Relaxed crystal structures

MgWF6 (R-3), relaxed in r2SCAN+U:
{"group": "R-3", "cell": {"a": 5.142, "c": 14.021}, "sites": [["Mg", "3a", 0, 0, 0], ["W", "3b", 0, 0, 0.5], ["F", "18f", 0.003, 0.3874, 0.2512]]}

CaWF6 (R-3), relaxed in r2SCAN+U:
{"group": "R-3", "cell": {"a": 5.508, "c": 15.131}, "sites": [["Ca", "3a", 0, 0, 0], ["W", "3b", 0, 0, 0.5], ["F", "18f", 0.0263, 0.4051, 0.2453]]}

CaSnF6 (R-3), relaxed in r2SCAN+U:
{"group": "R-3", "cell": {"a": 5.675, "c": 14.708}, "sites": [["Ca", "3a", 0, 0, 0], ["Sn", "3b", 0, 0, 0.5], ["F", "18f", 0.0238, 0.4209, 0.2442]]}

Li2WF6 (P-31m), relaxed in r2SCAN+U:
{"group": "P-31m", "cell": {"a": 4.897, "c": 4.621}, "sites": [["Li", "2c", "1/3", "2/3", 0], ["W", "1b", 0, 0, 0.5], ["F", "6k", 0.3244, 0, 0.2422]]}

Li2WF6 (P42/mnm), relaxed in r2SCAN+U:
{"group": "P4_2/mnm", "cell": {"a": 4.64, "c": 9.304}, "sites": [["W", "2a", 0, 0, 0], ["Li", "4e", 0, 0, 0.3354], ["F", "4f", 0.299, 0.299, 0], ["F", "8j", 0.3072, 0.3072, 0.335]]}

CsWF7 (Pa-3), relaxed in r2SCAN+U:
{"group": "Pa-3", "cell": {"a": 10.638}, "sites": [["Cs", "4a", 0, 0, 0], ["Cs", "4b", 0.5, 0.5, 0.5], ["W", "8c", 0.223, 0.223, 0.223], ["F", "8c", 0.3252, 0.3252, 0.3252], ["F", "24d", 0.0685, 0.1364, 0.2553], ["F", "24d", 0.1162, 0.144, 0.7684]]}

Cs2WF7 (C2/c), relaxed in r2SCAN+U:
{"group": "C2/c", "cell": {"a": 15.03, "b": 6.662, "c": 10.929, "beta": 136.81}, "sites": [["Cs", "8f", 0.1635, 0.1973, 0.2474], ["W", "4e", 0, 0.719, 0.25], ["F", "4e", 0, 0.4183, 0.25], ["F", "8f", 0.0828, 0.0395, 0.9077], ["F", "8f", 0.0877, 0.2891, 0.68], ["F", "8f", 0.1588, 0.3668, 0.9849]]}

Cs2WF7 (Pnma), relaxed in r2SCAN+U:
{"group": "Pnma", "cell": {"a": 10.053, "b": 6.309, "c": 12.803}, "sites": [["W", "4c", 0.248, 0.25, 0.1258], ["Cs", "4c", 0.8587, 0.25, 0.0476], ["Cs", "4c", 0.4484, 0.25, 0.8323], ["F", "4c", 0.1698, 0.25, 0.9854], ["F", "8d", 0.3608, 0.0502, 0.0493], ["F", "8d", 0.1055, 0.0406, 0.1433], ["F", "8d", 0.3098, 0.0652, 0.238]]}

Rb2WF6 (I4/mmm), relaxed in r2SCAN+U:
{"group": "I4/mmm", "cell": {"a": 5.991, "c": 9.167}, "sites": [["W", "2a", 0, 0, 0], ["Rb", "4d", 0, 0.5, 0.25], ["F", "4e", 0, 0, 0.2211], ["F", "8h", 0.2303, 0.2303, 0]]}
